Relaxed structures from a DFT study of the reaction HfCl4 → HfCl3* + Cl* (dissociative adsorption) on bare AlN(10-10)

They can include metastable forms and reference structures, such as a clean host or a free molecule. Learned potentials proposed many of the starting structures, and made any amorphous part.

A slab (48 Al and 48 N atoms), relaxed in r2SCAN+rVV10 with the first 48 atoms held:
96
Lattice="10.556 0 0 -4.6852 8.7729 0 0 0 25" pbc="T T F"
N 8.3 0.931 6.001
N 0.482 2.393 6
N 3.22 3.856 6
N 5.958 5.318 6
N -1.861 6.78 6
N 0.877 8.242 6
Al 1.306 0.851 6.201
Al 4.044 2.313 6.201
Al 6.782 3.775 6.202
Al -1.037 5.237 6.201
Al 1.701 6.699 6.201
Al 4.439 8.161 6.201
Al 6.656 0.716 6.763
N 3.024 0.928 6.84
Al -1.162 2.178 6.763
N 5.762 2.39 6.84
Al 1.576 3.64 6.763
N -2.057 3.853 6.84
Al 4.313 5.102 6.763
N 0.681 5.315 6.84
Al -3.505 6.564 6.763
N 3.419 6.777 6.84
Al -0.767 8.026 6.763
N -4.399 8.239 6.84
N 6.92 0.221 8.64
N -0.898 1.683 8.64
N 1.84 3.146 8.64
N 4.577 4.608 8.64
N -3.241 6.07 8.64
N -0.503 7.532 8.64
Al -0.009 0.019 8.68
Al 2.728 1.482 8.68
Al 5.466 2.944 8.681
Al -2.352 4.406 8.681
Al 0.386 5.868 8.68
Al 3.124 7.33 8.68
Al 5.277 0.003 9.512
N 1.644 0.218 9.535
Al 8.015 1.465 9.512
N 4.381 1.68 9.535
Al 0.197 2.927 9.512
N 7.119 3.143 9.536
Al 2.934 4.389 9.512
N -0.699 4.605 9.535
Al 5.673 5.851 9.512
N 2.039 6.067 9.535
Al -2.146 7.314 9.512
N 4.777 7.529 9.535
Al 1.368 0.734 11.346
N 8.29 0.949 11.323
Al 4.106 2.196 11.346
N 0.472 2.411 11.323
Al 6.844 3.658 11.347
N 3.21 3.873 11.323
Al -0.975 5.121 11.346
N 5.948 5.336 11.323
Al 1.763 6.583 11.346
N -1.87 6.798 11.323
Al 4.501 8.045 11.346
N 0.867 8.26 11.323
Al 6.637 0.751 12.176
N 3.011 0.952 12.217
Al -1.181 2.213 12.176
N 5.749 2.414 12.217
Al 1.557 3.675 12.176
N -2.069 3.876 12.217
Al 4.294 5.137 12.176
N 0.668 5.339 12.217
Al -3.523 6.599 12.177
N 3.406 6.801 12.217
Al -0.786 8.062 12.176
N -4.412 8.263 12.217
N 6.933 0.197 14.015
N -0.885 1.66 14.015
N 1.852 3.122 14.015
N 4.59 4.584 14.015
N -3.228 6.046 14.015
N -0.491 7.508 14.015
Al 2.746 1.447 14.095
Al 5.484 2.91 14.095
Al -2.334 4.372 14.094
Al 0.404 5.834 14.094
Al 3.141 7.296 14.094
Al -4.677 8.758 14.094
Al 5.215 0.12 14.654
Al 7.953 1.582 14.654
Al 0.134 3.044 14.654
Al 2.872 4.507 14.654
Al 5.61 5.969 14.654
Al -2.208 7.431 14.654
N 1.653 0.2 14.857
N 4.391 1.662 14.857
N 7.129 3.124 14.857
N -0.689 4.587 14.857
N 2.048 6.049 14.857
N 4.786 7.511 14.857

A slab (48 Al, 4 Cl, 1 Hf and 48 N atoms), relaxed in r2SCAN+rVV10 with the first 48 atoms held:
101
Lattice="10.556 0 0 -4.6852 8.7729 0 0 0 25" pbc="T T F"
N 8.3 0.931 6.001
N 0.482 2.393 6
N 3.22 3.856 6
N 5.958 5.318 6
N -1.861 6.78 6
N 0.877 8.242 6
Al 1.306 0.851 6.201
Al 4.044 2.313 6.201
Al 6.782 3.775 6.202
Al -1.037 5.237 6.201
Al 1.701 6.699 6.201
Al 4.439 8.161 6.201
Al 6.656 0.716 6.763
N 3.024 0.928 6.84
Al -1.162 2.178 6.763
N 5.762 2.39 6.84
Al 1.576 3.64 6.763
N -2.057 3.853 6.84
Al 4.313 5.102 6.763
N 0.681 5.315 6.84
Al -3.505 6.564 6.763
N 3.419 6.777 6.84
Al -0.767 8.026 6.763
N -4.399 8.239 6.84
N 6.92 0.221 8.64
N -0.898 1.683 8.64
N 1.84 3.146 8.64
N 4.577 4.608 8.64
N -3.241 6.07 8.64
N -0.503 7.532 8.64
Al -0.009 0.019 8.68
Al 2.728 1.482 8.68
Al 5.466 2.944 8.681
Al -2.352 4.406 8.681
Al 0.386 5.868 8.68
Al 3.124 7.33 8.68
Al 5.277 0.003 9.512
N 1.644 0.218 9.535
Al 8.015 1.465 9.512
N 4.381 1.68 9.535
Al 0.197 2.927 9.512
N 7.119 3.143 9.536
Al 2.934 4.389 9.512
N -0.699 4.605 9.535
Al 5.673 5.851 9.512
N 2.039 6.067 9.535
Al -2.146 7.314 9.512
N 4.777 7.529 9.535
Al 1.343 0.738 11.3
N 8.294 0.959 11.336
Al 4.117 2.219 11.3
N 0.476 2.422 11.329
N 3.199 3.876 11.329
Al -0.986 5.117 11.347
N 5.938 5.338 11.337
Al 1.772 6.59 11.347
N -1.876 6.792 11.321
N 0.875 8.261 11.321
Al 6.834 3.657 11.358
Al 4.507 8.052 11.357
N 3.028 0.92 12.086
Al 6.636 0.74 12.199
Al -1.169 2.224 12.212
N 5.721 2.403 12.243
Al 1.534 3.718 12.205
N 8.473 3.875 12.226
Al 4.278 5.133 12.213
N 0.655 5.363 12.203
Al -3.514 6.595 12.199
N 3.415 6.811 12.225
Al -0.762 8.016 12.194
N -4.387 8.28 12.243
Al 2.709 1.519 13.751
N 6.923 0.214 14.033
N -0.861 1.671 14.043
N 1.839 3.146 14.019
N 4.567 4.57 14.043
N -3.237 6.063 14.033
N -0.492 7.511 14.026
Al 0.022 0.005 14.098
Al 5.46 2.909 14.099
Al 8.217 4.364 14.103
Al 0.411 5.821 14.09
Al 3.151 7.296 14.103
Al 7.97 1.575 14.68
Al 5.606 5.95 14.68
N 1.798 0.285 14.834
N 4.24 1.589 14.833
N -0.703 4.597 14.844
N 2.048 6.065 14.844
Al -2.141 7.301 14.832
Al 0.599 8.766 14.831
Al 0.146 3.03 14.865
N 7.101 3.103 14.861
Al 2.878 4.488 14.866
N 4.819 7.522 14.861
Hf 2.922 1.115 16.375
Cl 0.595 2.097 16.993
Cl 3.401 3.596 16.992
Cl 5.249 0.097 17.124
Cl -2.212 7.388 17.123

A slab (48 Al, 4 Cl, 1 Hf and 48 N atoms), relaxed in r2SCAN+rVV10 with the first 48 atoms held:
101
Lattice="10.556 0 0 -4.6852 8.7729 0 0 0 25" pbc="T T F"
N 8.3 0.931 6.001
N 0.482 2.393 6
N 3.22 3.856 6
N 5.958 5.318 6
N -1.861 6.78 6
N 0.877 8.242 6
Al 1.306 0.851 6.201
Al 4.044 2.313 6.201
Al 6.782 3.775 6.202
Al -1.037 5.237 6.201
Al 1.701 6.699 6.201
Al 4.439 8.161 6.201
Al 6.656 0.716 6.763
N 3.024 0.928 6.84
Al -1.162 2.178 6.763
N 5.762 2.39 6.84
Al 1.576 3.64 6.763
N -2.057 3.853 6.84
Al 4.313 5.102 6.763
N 0.681 5.315 6.84
Al -3.505 6.564 6.763
N 3.419 6.777 6.84
Al -0.767 8.026 6.763
N -4.399 8.239 6.84
N 6.92 0.221 8.64
N -0.898 1.683 8.64
N 1.84 3.146 8.64
N 4.577 4.608 8.64
N -3.241 6.07 8.64
N -0.503 7.532 8.64
Al -0.009 0.019 8.68
Al 2.728 1.482 8.68
Al 5.466 2.944 8.681
Al -2.352 4.406 8.681
Al 0.386 5.868 8.68
Al 3.124 7.33 8.68
Al 5.277 0.003 9.512
N 1.644 0.218 9.535
Al 8.015 1.465 9.512
N 4.381 1.68 9.535
Al 0.197 2.927 9.512
N 7.119 3.143 9.536
Al 2.934 4.389 9.512
N -0.699 4.605 9.535
Al 5.673 5.851 9.512
N 2.039 6.067 9.535
Al -2.146 7.314 9.512
N 4.777 7.529 9.535
Al 1.346 0.741 11.316
N 8.297 0.96 11.334
Al 4.111 2.22 11.316
N 0.477 2.419 11.328
N 3.204 3.876 11.326
Al -0.986 5.109 11.342
N 5.939 5.339 11.341
Al 1.776 6.584 11.342
N -1.884 6.784 11.305
N 0.881 8.264 11.309
Al 6.827 3.656 11.365
Al 4.515 8.053 11.358
N 3.026 0.933 12.137
Al -0.776 8.023 12.132
Al 6.641 0.749 12.183
Al -1.168 2.226 12.212
Al 1.549 3.695 12.211
N 8.466 3.875 12.224
Al 4.281 5.131 12.213
N 0.665 5.342 12.18
Al -3.513 6.595 12.21
N 3.418 6.814 12.217
N 5.711 2.398 12.272
N -4.383 8.28 12.253
Al 2.722 1.467 13.853
N -0.511 7.507 13.91
N 6.923 0.224 14.03
N -0.866 1.672 14.034
N 1.866 3.126 14.038
N 4.562 4.574 14.043
Al 0.397 5.825 14.037
Al 0.025 0.007 14.123
Al 8.217 4.378 14.104
N -3.229 6.079 14.057
Al 3.151 7.306 14.086
Al 5.456 2.913 14.153
Al 7.974 1.59 14.676
Al 5.603 5.955 14.682
Al 0.551 8.755 14.666
N -0.694 4.603 14.807
N 2.015 6.104 14.806
Al -2.114 7.35 14.816
N 1.753 0.268 14.925
Al 0.145 3.036 14.851
N 7.109 3.116 14.877
Al 2.858 4.528 14.86
N 4.804 7.522 14.862
N 4.288 1.54 15.008
Hf 2.803 1.276 16.567
Cl 3.324 3.806 16.943
Cl -1.326 7.485 16.921
Cl 0.475 2.225 16.994
Cl 3.354 1.168 18.861

A slab (48 Al, 4 Cl, 1 Hf and 48 N atoms), relaxed in r2SCAN+rVV10 with the first 48 atoms held:
101
Lattice="10.556 0 0 -4.6852 8.7729 0 0 0 25" pbc="T T F"
N 8.3 0.931 6.001
N 0.482 2.393 6
N 3.22 3.856 6
N 5.958 5.318 6
N -1.861 6.78 6
N 0.877 8.242 6
Al 1.306 0.851 6.201
Al 4.044 2.313 6.201
Al 6.782 3.775 6.202
Al -1.037 5.237 6.201
Al 1.701 6.699 6.201
Al 4.439 8.161 6.201
Al 6.656 0.716 6.763
N 3.024 0.928 6.84
Al -1.162 2.178 6.763
N 5.762 2.39 6.84
Al 1.576 3.64 6.763
N -2.057 3.852 6.84
Al 4.313 5.102 6.763
N 0.681 5.315 6.84
Al -3.505 6.564 6.763
N 3.419 6.777 6.84
Al -0.767 8.026 6.763
N -4.399 8.239 6.84
N 6.92 0.221 8.64
N -0.898 1.683 8.64
N 1.84 3.146 8.64
N 4.577 4.608 8.64
N -3.241 6.07 8.64
N -0.503 7.532 8.64
Al -0.01 0.019 8.68
Al 2.728 1.482 8.68
Al 5.466 2.944 8.681
Al -2.352 4.406 8.681
Al 0.386 5.868 8.68
Al 3.124 7.33 8.68
Al 5.277 0.003 9.512
N 1.644 0.218 9.535
Al 8.015 1.465 9.512
N 4.381 1.68 9.535
Al 0.197 2.927 9.512
N 7.119 3.143 9.536
Al 2.934 4.389 9.512
N -0.699 4.605 9.535
Al 5.673 5.851 9.512
N 2.038 6.067 9.535
Al -2.146 7.314 9.512
N 4.776 7.529 9.535
N 8.294 0.95 11.315
Al 4.092 2.196 11.341
N 0.462 2.413 11.337
Al 6.855 3.67 11.344
N 3.202 3.872 11.318
N 5.952 5.341 11.319
Al 1.751 6.588 11.321
N -1.868 6.798 11.33
Al 4.506 8.056 11.321
N 0.865 8.264 11.317
Al 1.352 0.731 11.358
Al -0.959 5.123 11.362
Al 6.629 0.788 12.154
N 2.999 0.942 12.219
Al 9.363 2.199 12.22
N 5.737 2.435 12.184
Al 1.562 3.673 12.197
N -2.052 3.88 12.219
Al 4.31 5.106 12.192
Al 7.031 6.592 12.196
N 3.414 6.779 12.159
Al -0.782 8.059 12.185
N 0.7 5.362 12.265
N 6.115 8.252 12.254
N 6.923 0.214 13.936
Al 3.13 7.348 13.883
N 1.829 3.137 14.014
N 4.576 4.601 14.005
N -3.213 6.061 14.012
N -0.458 7.504 14.05
Al 2.721 1.445 14.089
N 9.635 1.632 14.069
Al 5.489 2.928 14.058
Al -2.314 4.369 14.09
Al 0.441 5.84 14.141
Al 5.85 8.738 14.131
Al 5.225 0.16 14.63
Al 0.125 3.015 14.689
Al -2.191 7.423 14.68
Al 7.915 1.552 14.837
N 4.377 1.683 14.804
N 7.12 3.148 14.808
Al 2.934 4.358 14.837
Al 5.708 5.831 14.816
N 1.635 0.181 14.863
N -0.657 4.59 14.871
N 4.69 7.427 14.923
N 2.176 6.143 15.002
Hf 3.474 6.734 16.591
Cl 7.825 0.529 16.89
Cl 3.059 4.1 17.012
Cl 5.808 5.733 17.079
Cl 2.747 6.87 18.839

A slab (48 Al, 4 Cl, 1 Hf and 48 N atoms), relaxed in r2SCAN+rVV10 with the first 48 atoms held:
101
Lattice="10.556 0 0 -4.6852 8.7729 0 0 0 25" pbc="T T F"
N 8.3 0.931 6.001
N 0.482 2.393 6
N 3.22 3.856 6
N 5.958 5.318 6
N -1.861 6.78 6
N 0.877 8.242 6
Al 1.306 0.851 6.201
Al 4.044 2.313 6.201
Al 6.782 3.775 6.202
Al -1.037 5.237 6.201
Al 1.701 6.699 6.201
Al 4.439 8.161 6.201
Al 6.656 0.716 6.763
N 3.024 0.928 6.84
Al -1.162 2.178 6.763
N 5.762 2.39 6.84
Al 1.576 3.64 6.763
N -2.057 3.852 6.84
Al 4.313 5.102 6.763
N 0.681 5.315 6.84
Al -3.505 6.564 6.763
N 3.419 6.777 6.84
Al -0.767 8.026 6.763
N -4.399 8.239 6.84
N 6.92 0.221 8.64
N -0.898 1.683 8.64
N 1.84 3.146 8.64
N 4.577 4.608 8.64
N -3.241 6.07 8.64
N -0.503 7.532 8.64
Al -0.01 0.019 8.68
Al 2.728 1.482 8.68
Al 5.466 2.944 8.681
Al -2.352 4.406 8.681
Al 0.386 5.868 8.68
Al 3.124 7.33 8.68
Al 5.277 0.003 9.512
N 1.644 0.218 9.535
Al 8.015 1.465 9.512
N 4.381 1.68 9.535
Al 0.197 2.927 9.512
N 7.119 3.143 9.536
Al 2.934 4.389 9.512
N -0.699 4.605 9.535
Al 5.673 5.851 9.512
N 2.038 6.067 9.535
Al -2.146 7.314 9.512
N 4.776 7.529 9.535
Al 1.343 0.738 11.3
N 8.294 0.959 11.336
Al 4.117 2.219 11.301
N 0.477 2.422 11.329
N 3.199 3.876 11.329
Al -0.986 5.118 11.347
N 5.938 5.338 11.337
Al 1.772 6.59 11.347
N -1.876 6.792 11.321
N 0.875 8.262 11.321
Al 6.834 3.657 11.358
Al 4.507 8.052 11.358
N 3.028 0.92 12.086
Al 6.636 0.741 12.199
Al -1.168 2.224 12.212
N 5.721 2.403 12.243
Al 1.534 3.718 12.205
N 8.473 3.875 12.226
Al 4.278 5.133 12.212
N 0.655 5.364 12.203
Al -3.515 6.595 12.2
N 3.415 6.811 12.225
Al -0.762 8.016 12.194
N -4.387 8.28 12.243
Al 2.708 1.519 13.752
N 6.924 0.214 14.033
N -0.861 1.671 14.043
N 1.839 3.146 14.019
N 4.567 4.57 14.043
N -3.237 6.063 14.033
N -0.492 7.511 14.026
Al 0.022 0.005 14.099
Al 5.46 2.909 14.099
Al 8.217 4.364 14.103
Al 0.411 5.821 14.09
Al 3.151 7.296 14.103
Al 7.97 1.575 14.68
Al 5.606 5.949 14.68
N 1.798 0.285 14.834
N 4.24 1.589 14.834
N -0.703 4.596 14.844
N 2.048 6.066 14.844
Al -2.141 7.301 14.832
Al 0.599 8.765 14.832
Al 0.146 3.03 14.866
N 7.101 3.103 14.861
Al 2.878 4.489 14.866
N 4.819 7.522 14.861
Hf 2.923 1.115 16.375
Cl 0.595 2.098 16.992
Cl 3.401 3.597 16.992
Cl 5.251 0.099 17.123
Cl -2.211 7.389 17.123
